Relaxed structures: amorphous Zr57Hf28La15 oxide

A learned potential made each cell by melting and quenching, and DFT then relaxed it at 0 K.

A cell of the glass, with its volume free (Hf9La6O65Zr19), relaxed in r2SCAN+rVV10:
99
Lattice="10.8569 0 0 0 10.8569 0 0 0 10.8569" pbc="T T T"
La 2.47 2.314 0.041
Zr 9.827 1.862 0.249
O 9.261 5.862 0.234
O 4.187 4.415 0.497
O 0.901 6.724 0.55
Hf 5.877 1.364 0.683
O 6.416 8.101 0.82
Hf 2.829 5.91 0.909
O 9.017 8.562 0.898
O 1.583 4.338 0.969
La 1.534 9.038 0.976
O 0.634 1.926 1.349
O 3.865 7.835 1.341
Hf 8.019 6.847 1.451
O 9.507 3.602 1.67
Zr 10.757 5.141 1.743
O 2.451 0.23 1.872
O 4.302 2.191 1.906
O 5.394 10.573 1.896
O 6.777 2.616 2.133
O 6.577 5.529 2.117
O 9.244 1.001 2.302
Hf 5.2 4.038 2.326
Hf 5.401 8.538 2.585
O 3.539 5.27 2.716
O 9.564 6.529 2.82
O 0.309 9.771 2.814
La 8.91 9.657 3.024
Zr 0.701 0.93 3.063
O 1.787 7.666 3.143
Hf 3.944 0.589 3.255
Zr 8.442 2.87 3.305
O 7.249 7.83 3.27
O 0.74 4.968 3.713
O 2.179 1.943 4.072
O 4.859 7.203 4.053
O 10.332 2.435 4.288
O 5.553 4.407 4.279
O 8.348 4.71 4.286
Zr 2.782 6.345 4.26
O 5.365 9.785 4.32
Zr 6.735 6.05 4.419
O 2.66 10.31 4.418
O 4.983 1.57 4.702
Zr 1.116 8.886 4.779
Zr 10.084 6.058 4.871
O 9.905 8.381 4.884
O 0.231 0.078 5.043
O 7.699 1.902 4.969
Zr 1.296 3.45 5.314
O 8.297 10.458 5.255
O 0.89 6.899 5.635
Zr 6.299 0.398 5.682
O 2.768 4.905 5.689
O 3.04 7.868 5.66
Zr 9.555 1.259 5.885
O 8.302 6.769 5.927
Hf 4.904 8.427 6.064
Zr 2.235 0.591 6.163
O 10.672 4.523 6.235
La 4.811 3.521 6.319
O 5.827 6.436 6.318
O 2.866 2.456 6.468
Hf 8.719 8.86 6.477
O 4.256 10.511 6.608
O 6.748 9.18 6.695
O 0.474 2.022 6.76
O 1.322 9.566 6.791
O 8.846 2.433 7.399
O 6.178 1.336 7.517
O 9.593 10.38 7.589
La 2.457 6.548 7.703
Zr 7.439 6.184 7.789
O 6.58 4.269 8.019
O 4.331 8.265 8.03
Zr 10.42 3.582 8.226
O 3.81 4.486 8.247
O 2.275 0.484 8.389
O 9.139 5.329 8.354
O 8.753 7.831 8.403
Zr 0.568 10.213 8.588
Zr 4.226 10.596 8.694
Zr 7.351 2.488 8.843
O 0.759 5.328 8.853
O 0.574 8.306 9.215
O 6.26 6.584 9.432
O 0.485 2.438 9.628
Zr 5.132 4.834 9.594
Hf 10.311 6.623 9.553
O 5.891 9.783 9.619
O 8.996 3.199 9.794
La 8.174 9.628 9.926
O 3.596 6.445 9.953
O 4.47 1.206 10.109
O 3.233 9.44 10.097
Zr 4.836 8.11 10.221
O 10.405 10.787 10.338
O 6.125 3.168 10.356
O 7.676 1.036 10.514

A cell of the glass, with its volume free (Hf9La6O65Zr19), relaxed in r2SCAN+rVV10:
99
Lattice="11.0725 0 0 0 11.0725 0 0 0 11.0725" pbc="T T T"
O 8.709 7.474 0.193
O 10.813 9.693 0.181
O 10.464 4.739 0.306
Hf 1.12 0.069 0.443
O 1.523 2.097 0.443
O 4.06 2.48 0.513
Zr 6.495 10.499 0.462
Zr 3.542 5.95 0.702
Zr 8.842 3.538 0.81
Hf 10.314 6.707 1.168
O 5.361 8.862 1.246
O 6.971 3.137 1.521
Zr 0.972 3.893 1.701
O 2.728 7.501 1.659
O 7.965 9.611 1.663
O 2.64 10.642 1.698
O 10.928 0.437 2.026
O 5.096 5.924 2.047
O 5.795 0.577 2.111
O 8.732 5.593 2.063
O 2.903 4.471 2.229
La 7 7.394 2.163
Hf 3.707 9.05 2.341
O 0.507 5.768 2.519
La 3.423 1.72 2.6
O 10.081 3.411 2.574
O 10.469 8.127 2.697
Zr 9.528 10.077 2.816
O 8.717 1.04 3.118
Zr 6.87 1.916 3.189
O 1.303 2.57 3.244
O 5.18 3.116 3.581
Zr 10.641 1.663 3.736
Zr 4.268 4.875 3.741
Zr 9.089 5.039 4.03
Hf 0.814 7.277 3.99
O 2.331 8.746 4.028
O 4.94 8.815 3.992
O 7.763 6.557 4.249
O 8.107 3.355 4.434
O 0.103 10.738 4.351
O 8.505 9.826 4.515
O 3.338 0.668 4.736
O 2.507 6.231 4.673
O 10.747 5.797 5.048
O 5.225 6.077 5.064
O 6.507 1.335 5.166
O 3.364 3.858 5.302
Zr 1.981 10.458 5.279
Zr 3.852 7.768 5.483
O 0.16 8.175 5.693
O 10.034 1.63 5.773
La 6.407 10.122 5.758
Hf 6.915 6.67 6.125
Zr 8.099 2.185 6.236
O 0.857 3.405 6.446
Zr 2.059 4.934 6.387
O 8.541 5.289 6.393
La 4.571 2.31 6.511
La 9.917 10.153 6.461
O 5.595 8.146 6.57
O 2.883 9.169 6.628
O 8.388 7.983 6.661
O 1.036 0.134 6.832
Zr 10.064 6.793 6.867
O 4.763 0.092 7.204
O 6.67 3.301 7.202
O 3.33 6.632 7.179
O 7.936 0.41 7.306
Zr 0.408 1.896 7.712
O 0.845 6.12 7.764
O 6.387 5.877 8.026
O 9.071 2.764 8.097
O 3.25 4.256 8.081
Hf 7.944 4.514 8.322
O 10.491 8.468 8.263
O 2.369 1.621 8.492
Hf 4.451 5.818 8.622
O 9.522 5.737 8.739
La 1.862 8.346 8.655
O 10.376 0.39 8.766
Zr 3.952 0.182 8.978
O 4.695 2.141 9.183
O 0.721 3.355 9.19
Hf 8.586 1.019 9.321
Zr 0.274 5.255 9.551
Zr 2.793 3.049 9.911
O 3.55 7.019 9.927
O 2.235 10.36 9.893
O 8.107 10.173 9.993
Zr 9.58 8.82 10.053
O 5.153 10.253 10.101
O 7.528 4.092 10.238
O 4.67 4.671 10.327
O 6.874 1.268 10.534
O 0.301 7.112 10.546
Hf 5.822 2.942 10.819
O 9.434 1.994 10.913
O 1.975 4.795 10.935

A cell of the glass, with its volume free (Hf10La4O66Zr20), relaxed in r2SCAN+rVV10:
100
Lattice="10.8141 0 0 0 10.8141 0 0 0 10.8141" pbc="T T T"
O 1.705 7.832 0.102
O 9.886 1.69 0.276
Zr 9.848 3.797 0.317
Zr 9.116 9.363 0.369
Hf 5.463 9.605 0.557
O 2.656 0.182 0.826
Zr 6.104 2.62 0.781
O 8.918 5.589 0.79
Hf 10.658 6.707 0.775
Zr 2.599 3.833 0.961
O 7.972 3.18 1.356
O 0.206 10.328 1.461
O 0.908 5.027 1.624
O 5.642 0.628 1.681
Zr 2.058 9.229 1.677
O 8.39 10.765 1.709
O 9.24 7.944 1.795
O 4.049 8.827 1.757
O 4.231 3.104 1.941
O 3.428 5.572 1.964
Zr 9.9 1.123 2.315
O 1.541 2.285 2.266
O 10.084 3.194 2.524
O 0.905 7.669 2.578
O 6.659 8.975 2.64
Zr 6.982 0.062 3.246
La 3.441 1.179 3.207
O 6.319 3.492 3.206
Hf 1.87 6.033 3.242
O 5.997 6.369 3.174
Zr 7.896 7.36 3.325
Hf 8.269 3.677 3.386
Zr 4.785 4.733 3.427
O 8.303 1.596 3.67
O 8.756 5.603 3.691
O 2.227 9.785 3.65
O 2.714 4.147 4.005
O 10.701 0.555 4.108
Zr 0.762 3.26 4.092
La 4.762 8.415 4.078
O 5.307 10.766 4.398
O 0.443 5.315 4.484
O 3.121 6.86 4.507
O 9.636 7.971 4.513
Zr 0.391 9.273 4.646
O 4.545 2.281 4.952
O 8.033 10.316 4.994
O 9.644 3.154 5.108
O 7.122 7.607 5.282
O 1.805 2.19 5.386
Zr 9.286 1.073 5.647
O 4.843 4.954 5.57
Zr 9.728 6.092 5.666
O 7.928 5.169 6.033
O 1.318 8.167 6.02
Hf 3.29 3.39 6.105
Hf 5.617 1.045 6.201
O 10.239 10.066 6.302
O 7.423 2.021 6.389
O 4.706 7.783 6.363
O 2.134 5.006 6.568
Hf 6.157 6.165 6.619
Zr 2.846 6.899 6.632
Hf 8.142 8.995 6.641
O 6.328 10.026 6.856
O 9.493 7.493 7.131
O 4.064 0.079 7.17
Zr 8.489 3.662 7.35
O 10.273 4.74 7.265
O 9.668 1.844 7.543
O 4.923 2.545 7.55
O 6.798 7.672 7.958
O 2.621 3.056 8.074
O 6.703 4.777 8.135
O 4.365 5.956 8.115
Zr 5.075 9.046 8.098
O 3.086 8.434 8.271
La 0.41 8.878 8.268
O 8.433 10.181 8.273
O 1.6 6.572 8.405
Zr 1.156 4.561 8.479
Zr 3.603 1.17 8.789
O 1.801 0.371 8.983
Zr 4.82 4.117 9.001
Zr 8.769 1.111 9.247
O 8.851 3.432 9.367
O 4.828 10.468 9.671
Hf 3.154 6.996 9.774
O 10.305 10.512 9.857
O 3.01 4.959 10.047
La 7.306 6.46 10.026
O 7.008 1.519 10.118
O 0.062 5.279 10.052
O 9.859 7.824 10.076
O 4.957 7.866 10.12
O 4.251 2.521 10.258
O 1.173 2.952 10.407
Hf 1.004 0.901 10.707
O 5.916 4.523 10.663
O 7.226 8.877 10.752

A cell of the glass, with its volume free (Hf10La6O67Zr19), relaxed in r2SCAN+rVV10:
102
Lattice="10.9479 0 0 0 10.9479 0 0 0 10.9479" pbc="T T T"
O 6.45 3.869 0.241
O 6.754 6.564 0.204
Zr 3.282 2.618 0.289
Zr 1.542 10.633 0.387
O 10.435 2.829 0.508
Zr 8.516 3.428 0.453
O 4.142 5.455 0.569
Zr 8.869 6.843 0.626
O 10.741 8.059 0.627
Hf 3.823 7.549 0.735
O 4.939 1.509 0.798
O 7.743 1.492 0.81
O 1.805 4.047 0.844
Hf 8.715 10.677 1.037
O 10.658 0.137 1.112
O 1.944 6.893 1.263
O 8.07 8.745 1.286
O 5.087 8.952 1.395
O 2.232 1.315 1.492
O 8.417 5.103 1.764
O 1.915 9.602 2.213
O 3.971 3.521 2.342
Zr 2.593 5.142 2.339
La 6.049 5.186 2.27
O 6.895 10.811 2.403
La 4.231 0.144 2.535
Hf 0.672 8.037 2.512
La 0.306 1.897 2.738
O 4.185 6.762 2.753
Hf 6.585 8.845 2.827
O 8.858 2.963 2.854
O 9.911 6.819 2.905
O 9.315 0.347 3.237
O 0.696 4.573 3.157
Hf 9.609 4.769 3.437
Zr 7.576 1.472 3.472
O 7.122 7.069 3.462
O 1.76 6.929 3.816
O 5.616 1.416 4.087
O 5.017 9.233 4.174
O 2.926 1.377 4.307
O 6.008 4.241 4.422
O 3.042 4.692 4.403
Zr 4.332 3.046 4.503
Zr 3.674 7.639 4.543
O 10.577 8.908 4.504
O 7.883 9.368 4.459
Zr 8.829 7.532 4.728
O 8.403 5.402 4.778
O 0.239 1.189 5.078
Zr 1.262 5.252 5.228
O 2.474 9.246 5.207
Hf 9.656 10.682 5.247
O 10.564 3.869 5.266
O 8.056 1.197 5.448
Zr 2.184 0.279 5.824
O 10.697 6.631 5.838
O 4.986 6.744 5.809
Zr 6.683 5.478 6.031
O 2.491 6.785 6.23
La 6.169 10.363 6.205
Zr 0.96 8.255 6.334
O 4.533 3.123 6.466
O 7.892 7.104 6.468
O 0.422 10.229 6.665
Hf 0.219 2.67 6.775
O 1.693 4.19 6.866
O 8.626 9.831 6.875
O 7.782 4.144 7.058
O 3.803 10.93 7.074
O 1.933 1.743 7.209
O 9.838 1.201 7.553
Zr 8.038 2.254 7.555
Zr 4.087 7.006 7.712
O 5.233 8.813 7.762
O 6.487 1.14 7.944
Hf 3.239 3.3 7.943
La 9.444 5.939 8.043
O 6.116 5.976 8.148
O 10.729 8.162 8.065
O 2.472 8.411 8.16
O 10.417 3.667 8.355
Zr 9.897 10.213 8.405
O 3.687 5.19 8.551
Zr 3.735 10.089 8.9
O 7.922 2.634 9.507
O 4.705 2.966 9.515
O 0.788 5.992 9.46
O 2.019 3.001 9.568
O 8.81 7.52 9.674
La 6.735 8.526 9.671
O 0.532 10.046 9.653
O 4.561 7.343 9.808
Zr 0.965 7.926 9.768
O 5.489 10.59 9.837
Zr 5.424 5.187 9.918
O 8.561 10.429 9.962
O 2.914 0.6 10.059
Hf 6.19 1.576 10.13
Hf 0.452 4.103 10.175
O 9.459 5.08 10.44
O 2.657 8.946 10.656

A cell of the glass, with its volume free (Hf10La4O66Zr20), relaxed in r2SCAN+rVV10:
100
Lattice="10.9033 0 0 0 10.9033 0 0 0 10.9033" pbc="T T T"
O 9.249 0.537 0.239
O 4.564 1.465 0.236
O 7.199 7.954 0.256
Zr 8.317 9.544 0.333
O 8.815 3.092 0.533
O 6.182 4.872 0.476
Zr 3.103 7.397 0.51
Zr 2.804 0.351 0.617
Zr 10.85 1.763 0.77
O 2.881 5.396 0.844
Zr 10.234 6.678 0.824
O 1.906 2.425 1.107
O 1.166 7.468 1.434
O 2.894 9.299 1.368
O 8.505 5.822 1.493
O 0.761 10.826 1.531
La 7.032 1.602 1.613
Zr 6.461 6.589 1.587
O 0.177 4.999 1.747
O 4.702 7.541 1.726
O 9.713 8.553 1.879
O 7.539 10.221 2.178
O 3.652 0.471 2.453
Zr 2.064 4.456 2.488
O 9.934 1.945 2.594
Hf 1.19 9.156 2.554
O 3.915 3.394 2.851
O 7.193 3.255 3.008
La 9.268 4.226 3.146
O 7.181 7.799 3.199
La 4.892 9.49 3.188
O 5.994 5.556 3.382
Hf 8.717 9.127 3.556
O 2.74 5.787 3.778
O 5.463 1.447 3.878
Hf 3.2 1.67 3.933
O 1.534 0.298 3.994
O 1.404 3.012 3.99
O 2.713 8.762 4.002
Zr 5.634 3.705 4.198
Zr 10.66 1.213 4.314
O 0 8.885 4.264
O 9.098 10.834 4.667
O 0.01 5.551 4.767
Hf 6.9 6.547 4.917
O 5.218 7.905 4.958
O 9.845 2.872 5.122
O 8.663 7.865 5.173
O 8.03 4.926 5.275
O 6.62 10.278 5.32
O 3.705 0.072 5.378
Zr 3.411 6.719 5.361
O 4.172 2.763 5.453
Zr 1.903 9.911 5.625
Zr 10.64 7.289 5.749
O 6.732 2.794 5.798
Zr 0.84 3.988 5.835
Zr 5.603 1.092 5.918
O 5.131 5.423 5.943
O 1.745 7.753 6.121
O 0.221 0.311 6.235
O 1.933 2.334 6.539
O 2.49 5.017 6.535
Hf 8.498 3.405 6.629
Zr 6.143 8.918 6.664
Hf 9.201 10.503 6.782
O 6.929 7.025 6.972
O 9.742 6.215 7.232
O 4.336 7.729 7.235
O 8.198 1.328 7.309
Hf 3.579 3.362 7.319
O 10.616 3.327 7.366
O 10.42 8.799 7.359
O 7.91 9.207 7.715
O 2.102 9.981 7.71
O 4.949 1.835 7.789
O 5.144 10.175 7.817
Hf 5.397 6.19 8.18
Zr 0.89 1.788 8.279
O 10.071 0.228 8.549
Zr 8.702 7.265 8.463
O 8.252 3.664 8.609
O 4.639 4.476 8.651
Hf 3.549 8.936 8.668
O 2.548 2.759 8.991
Zr 0.444 9.54 9.089
O 7.127 6.106 9.175
Zr 5.466 0.7 9.432
Zr 8.622 1.668 9.45
O 4.357 7.221 9.707
O 10.566 2.467 9.773
O 1.934 8.294 9.779
O 1.317 0.368 9.946
O 7.186 10.683 9.93
O 9.573 5.915 9.994
O 6.721 2.275 10.112
O 9.808 8.507 10.058
O 4.035 10.214 10.112
Hf 7.988 4.607 10.421
La 4.123 3.686 10.805
